Relaxed surfaces of Sc2Mo3O12 (Pbcn)

Miller indices refer to the conventional cell with roughly a = 13.3 Å, b = 9.6 Å, c = 9.7 Å. A slab's termination, or an adsorbate's site, needn't be the most stable one. Unless it was free, the lattice is the bulk crystal's, which may come from another functional.

A (010) slab (12 Mo, 48 O and 8 Sc atoms), relaxed in r2SCAN with the first 38 atoms held:
68
Lattice="9.6859 0 0 0 13.2955 0 0 0 26.0718" pbc="T T F"
Sc 0.338 1.583 10.63
Sc 5.181 5.065 10.646
Sc 9.348 8.23 10.646
Sc 4.505 11.713 10.63
O 4.092 0.365 11.34
O 4.706 3.172 11.333
O 0.137 10.123 11.333
O 0.751 12.93 11.34
O 1.985 2.272 11.729
O 2.858 11.023 11.729
O 3.63 5.861 11.789
O 1.213 7.435 11.789
Mo 3.684 1.924 12.046
Mo 1.159 11.371 12.046
O 6.494 5.44 12.246
O 8.035 7.856 12.246
O 8.789 1.865 12.284
O 5.74 11.431 12.284
Mo 2.421 6.648 12.799
Mo 7.264 6.648 13.273
O 3.946 1.865 13.788
O 1.651 5.44 13.826
O 3.192 7.856 13.826
O 0.897 11.431 13.788
Mo 8.527 1.924 14.026
Mo 6.002 11.371 14.026
O 6.828 2.272 14.342
O 8.473 5.861 14.283
O 6.056 7.435 14.283
O 7.701 11.023 14.342
O 8.935 0.365 14.732
O 9.549 3.172 14.738
O 4.979 10.123 14.738
O 5.594 12.93 14.732
Sc 5.181 1.583 15.442
Sc 0.338 5.065 15.426
Sc 4.505 8.23 15.426
Sc 9.348 11.713 15.442
O 6.629 1.221 7.551
O 8.77 4.762 7.57
O 5.759 8.533 7.57
O 7.9 12.074 7.551
Mo 7.264 0 8.545
Mo 8.6 4.757 9.24
Mo 5.929 8.538 9.24
O 8.673 0.726 9.529
O 5.856 12.57 9.529
O 6.855 4.505 9.642
O 7.674 8.79 9.642
O 9.177 6.364 9.85
O 5.352 6.932 9.85
O 9.657 3.456 9.903
O 4.872 9.84 9.903
O 4.814 3.456 16.169
O 4.334 6.364 16.222
O 0.509 6.932 16.222
O 0.029 9.84 16.169
O 2.012 4.505 16.429
O 2.831 8.79 16.429
O 3.83 0.726 16.543
O 1.013 12.57 16.543
Mo 3.757 4.757 16.832
Mo 1.086 8.538 16.832
Mo 2.421 0 17.526
O 1.786 1.221 18.52
O 3.927 4.762 18.502
O 0.916 8.533 18.502
O 3.057 12.074 18.52

A (010) slab (12 Mo, 48 O and 8 Sc atoms), relaxed in r2SCAN with the first 49 atoms held:
68
Lattice="9.6859 0 0 0 13.2955 0 0 0 26.0718" pbc="T T F"
O 6.629 1.221 6.301
O 8.77 4.762 6.32
O 5.759 8.533 6.32
O 7.9 12.074 6.301
Mo 7.264 0 7.295
Mo 8.6 4.757 7.99
Mo 5.929 8.538 7.99
O 8.673 0.726 8.279
O 5.856 12.57 8.279
O 6.855 4.505 8.392
O 7.674 8.79 8.392
O 9.177 6.364 8.6
O 5.352 6.932 8.6
O 9.657 3.456 8.653
O 4.872 9.84 8.653
Sc 0.338 1.583 9.38
Sc 5.181 5.065 9.396
Sc 9.348 8.23 9.396
Sc 4.505 11.713 9.38
O 4.092 0.365 10.09
O 4.706 3.172 10.083
O 0.137 10.123 10.083
O 0.751 12.93 10.09
O 1.985 2.272 10.479
O 3.63 5.861 10.539
O 1.213 7.435 10.539
O 2.858 11.023 10.479
Mo 3.684 1.924 10.796
Mo 1.159 11.371 10.796
O 8.789 1.865 11.034
O 6.494 5.44 10.996
O 8.035 7.856 10.996
O 5.74 11.431 11.034
Mo 2.421 6.648 11.549
Mo 7.264 6.648 12.023
O 3.946 1.865 12.538
O 0.897 11.431 12.538
O 1.651 5.44 12.576
O 3.192 7.856 12.576
Mo 8.527 1.924 12.776
Mo 6.002 11.371 12.776
O 8.473 5.861 13.033
O 6.056 7.435 13.033
O 6.828 2.272 13.092
O 7.701 11.023 13.092
O 8.935 0.365 13.482
O 9.549 3.172 13.488
O 4.979 10.123 13.488
O 5.594 12.93 13.482
Sc 0.46 5.081 14.138
Sc 4.383 8.214 14.138
Sc 5.037 1.584 14.181
Sc 9.492 11.711 14.181
O 4.818 3.466 14.93
O 0.025 9.829 14.93
O 4.287 6.367 14.964
O 0.556 6.929 14.964
O 2.038 4.472 15.218
O 2.805 8.824 15.218
O 3.769 0.759 15.362
O 1.074 12.536 15.362
Mo 3.776 4.759 15.616
Mo 1.067 8.536 15.616
Mo 2.421 0 16.395
O 3.972 4.779 17.284
O 0.871 8.517 17.284
O 1.743 1.199 17.385
O 3.1 12.097 17.385

A (010) slab with OH added as an adsorbate (1 H, 12 Mo, 49 O and 8 Sc atoms, net moment 1 μB), relaxed in r2SCAN with the first 49 atoms held:
70
Lattice="9.6859 0 0 0 13.2955 0 0 0 26.0718" pbc="T T F"
O 6.629 1.221 6.301
O 8.77 4.762 6.32
O 5.759 8.533 6.32
O 7.9 12.074 6.301
Mo 7.264 0 7.295
Mo 8.6 4.757 7.99
Mo 5.929 8.538 7.99
O 8.673 0.726 8.279
O 5.856 12.57 8.279
O 6.855 4.505 8.392
O 7.674 8.79 8.392
O 9.177 6.364 8.6
O 5.352 6.932 8.6
O 9.657 3.456 8.653
O 4.872 9.84 8.653
Sc 0.338 1.583 9.38
Sc 5.181 5.065 9.396
Sc 9.348 8.23 9.396
Sc 4.505 11.713 9.38
O 4.092 0.365 10.09
O 4.706 3.172 10.083
O 0.137 10.123 10.083
O 0.751 12.93 10.09
O 1.985 2.272 10.479
O 3.63 5.861 10.539
O 1.213 7.435 10.539
O 2.858 11.023 10.479
Mo 3.684 1.924 10.796
Mo 1.159 11.371 10.796
O 8.789 1.865 11.034
O 6.494 5.44 10.996
O 8.035 7.856 10.996
O 5.74 11.431 11.034
Mo 2.421 6.648 11.549
Mo 7.264 6.648 12.023
O 3.946 1.865 12.538
O 0.897 11.431 12.538
O 1.651 5.44 12.576
O 3.192 7.856 12.576
Mo 8.527 1.924 12.776
Mo 6.002 11.371 12.776
O 8.473 5.861 13.033
O 6.056 7.435 13.033
O 6.828 2.272 13.092
O 7.701 11.023 13.092
O 8.935 0.365 13.482
O 9.549 3.172 13.488
O 4.979 10.123 13.488
O 5.594 12.93 13.482
Sc 0.457 5.072 14.134
Sc 4.378 8.232 14.139
Sc 5.045 1.594 14.174
Sc 9.483 11.702 14.176
O 4.834 3.501 14.881
O 9.672 9.794 14.885
O 4.301 6.394 14.989
O 0.546 6.905 14.98
O 2.053 4.474 15.235
O 2.779 8.821 15.194
O 3.772 0.825 15.39
O 1.108 12.413 15.376
Mo 3.801 4.774 15.605
Mo 1.043 8.532 15.599
O 1.106 1.75 15.969
H 1.536 2.567 16.262
Mo 2.46 13.219 16.346
O 3.313 11.9 16.987
O 4.011 4.74 17.273
O 0.848 8.545 17.268
O 1.928 0.768 17.781

A (010) slab (12 Mo, 48 O and 8 Sc atoms), relaxed in r2SCAN with the first 49 atoms held:
68
Lattice="9.6859 0 0 0 13.2955 0 0 0 26.0718" pbc="T T F"
O 6.629 1.221 6.301
O 8.77 4.762 6.32
O 5.759 8.533 6.32
O 7.9 12.074 6.301
Mo 7.264 0 7.295
Mo 8.6 4.757 7.99
Mo 5.929 8.538 7.99
O 8.673 0.726 8.279
O 5.856 12.57 8.279
O 6.855 4.505 8.392
O 7.674 8.79 8.392
O 9.177 6.364 8.6
O 5.352 6.932 8.6
O 9.657 3.456 8.653
O 4.872 9.84 8.653
Sc 0.338 1.583 9.38
Sc 5.181 5.065 9.396
Sc 9.348 8.23 9.396
Sc 4.505 11.713 9.38
O 4.092 0.365 10.09
O 4.706 3.172 10.083
O 0.137 10.123 10.083
O 0.751 12.93 10.09
O 1.985 2.272 10.479
O 3.63 5.861 10.539
O 1.213 7.435 10.539
O 2.858 11.023 10.479
Mo 3.684 1.924 10.796
Mo 1.159 11.371 10.796
O 8.789 1.865 11.034
O 6.494 5.44 10.996
O 8.035 7.856 10.996
O 5.74 11.431 11.034
Mo 2.421 6.648 11.549
Mo 7.264 6.648 12.023
O 3.946 1.865 12.538
O 0.897 11.431 12.538
O 1.651 5.44 12.576
O 3.192 7.856 12.576
Mo 8.527 1.924 12.776
Mo 6.002 11.371 12.776
O 8.473 5.861 13.033
O 6.056 7.435 13.033
O 6.828 2.272 13.092
O 7.701 11.023 13.092
O 8.935 0.365 13.482
O 9.549 3.172 13.488
O 4.979 10.123 13.488
O 5.594 12.93 13.482
Sc 0.454 5.08 14.135
Sc 4.378 8.232 14.148
Sc 5.044 1.596 14.173
Sc 9.499 11.704 14.184
O 4.834 3.482 14.904
O 9.682 9.821 14.926
O 4.325 6.375 14.968
O 0.445 6.891 15.022
O 2.053 4.496 15.211
O 2.732 8.71 15.184
O 1.136 12.494 15.348
O 3.774 0.804 15.386
Mo 3.796 4.772 15.605
Mo 1.003 8.503 15.626
O 3.677 11.335 16.185
Mo 2.763 12.776 16.203
O 3.993 4.77 17.274
O 0.846 8.532 17.299
O 2.48 13.2 17.816

A (010) slab (12 Mo, 48 O and 8 Sc atoms), relaxed in HSE06+D4 with the first 49 atoms held:
68
Lattice="9.6859 0 0 0 13.2955 0 0 0 26.0718" pbc="T T F"
O 6.629 1.221 6.301
O 8.77 4.762 6.32
O 5.759 8.533 6.32
O 7.9 12.074 6.301
Mo 7.264 0 7.295
Mo 8.6 4.757 7.99
Mo 5.929 8.538 7.99
O 8.673 0.726 8.279
O 5.856 12.57 8.279
O 6.855 4.505 8.392
O 7.674 8.79 8.392
O 9.177 6.364 8.6
O 5.352 6.932 8.6
O 9.657 3.456 8.653
O 4.872 9.84 8.653
Sc 0.338 1.583 9.38
Sc 5.181 5.065 9.396
Sc 9.348 8.23 9.396
Sc 4.505 11.713 9.38
O 4.092 0.365 10.09
O 4.706 3.172 10.083
O 0.137 10.123 10.083
O 0.751 12.93 10.09
O 1.985 2.272 10.479
O 3.63 5.861 10.539
O 1.213 7.435 10.539
O 2.858 11.023 10.479
Mo 3.684 1.924 10.796
Mo 1.159 11.371 10.796
O 8.789 1.865 11.034
O 6.494 5.44 10.996
O 8.035 7.856 10.996
O 5.74 11.431 11.034
Mo 2.421 6.648 11.549
Mo 7.264 6.648 12.023
O 3.946 1.865 12.538
O 0.897 11.431 12.538
O 1.651 5.44 12.576
O 3.192 7.856 12.576
Mo 8.527 1.924 12.776
Mo 6.002 11.371 12.776
O 8.473 5.861 13.033
O 6.056 7.435 13.033
O 6.828 2.272 13.092
O 7.701 11.023 13.092
O 8.935 0.365 13.482
O 9.549 3.172 13.488
O 4.979 10.123 13.488
O 5.594 12.93 13.482
Sc 0.451 5.081 14.126
Sc 4.377 8.234 14.14
Sc 5.037 1.592 14.168
Sc 9.504 11.704 14.178
O 4.808 3.478 14.895
O 4.342 6.367 14.944
O 0.023 9.818 14.904
O 0.429 6.897 14.999
O 2.069 4.531 15.193
O 2.718 8.668 15.173
O 1.141 12.5 15.323
O 3.775 0.782 15.361
Mo 3.804 4.783 15.586
Mo 0.997 8.49 15.605
O 3.665 11.317 16.092
Mo 2.771 12.753 16.156
O 3.997 4.788 17.242
O 0.834 8.52 17.264
O 2.514 13.144 17.768

A (010) slab with OH added as an adsorbate (1 H, 12 Mo, 49 O and 8 Sc atoms, net moment 1 μB), relaxed in HSE06+D4 with the first 49 atoms held:
70
Lattice="9.6859 0 0 0 13.2955 0 0 0 26.0718" pbc="T T F"
O 6.629 1.221 6.301
O 8.77 4.762 6.32
O 5.759 8.533 6.32
O 7.9 12.074 6.301
Mo 7.264 0 7.295
Mo 8.6 4.757 7.99
Mo 5.929 8.538 7.99
O 8.673 0.726 8.279
O 5.856 12.57 8.279
O 6.855 4.505 8.392
O 7.674 8.79 8.392
O 9.177 6.364 8.6
O 5.352 6.932 8.6
O 9.657 3.456 8.653
O 4.872 9.84 8.653
Sc 0.338 1.583 9.38
Sc 5.181 5.065 9.396
Sc 9.348 8.23 9.396
Sc 4.505 11.713 9.38
O 4.092 0.365 10.09
O 4.706 3.172 10.083
O 0.137 10.123 10.083
O 0.751 12.93 10.09
O 1.985 2.272 10.479
O 3.63 5.861 10.539
O 1.213 7.435 10.539
O 2.858 11.023 10.479
Mo 3.684 1.924 10.796
Mo 1.159 11.371 10.796
O 8.789 1.865 11.034
O 6.494 5.44 10.996
O 8.035 7.856 10.996
O 5.74 11.431 11.034
Mo 2.421 6.648 11.549
Mo 7.264 6.648 12.023
O 3.946 1.865 12.538
O 0.897 11.431 12.538
O 1.651 5.44 12.576
O 3.192 7.856 12.576
Mo 8.527 1.924 12.776
Mo 6.002 11.371 12.776
O 8.473 5.861 13.033
O 6.056 7.435 13.033
O 6.828 2.272 13.092
O 7.701 11.023 13.092
O 8.935 0.365 13.482
O 9.549 3.172 13.488
O 4.979 10.123 13.488
O 5.594 12.93 13.482
Sc 0.456 5.072 14.125
Sc 4.381 8.23 14.129
Sc 5.04 1.592 14.168
Sc 9.489 11.704 14.171
O 4.812 3.497 14.874
O 0.015 9.797 14.882
O 4.322 6.383 14.96
O 0.518 6.908 14.965
O 2.069 4.506 15.219
O 2.762 8.768 15.182
O 1.107 12.436 15.348
O 3.766 0.813 15.361
Mo 3.81 4.785 15.586
Mo 1.033 8.515 15.589
O 1.113 1.776 15.976
H 1.562 2.574 16.284
Mo 2.475 13.196 16.311
O 3.314 11.868 16.908
O 4.017 4.761 17.24
O 0.842 8.524 17.244
O 1.959 0.74 17.731
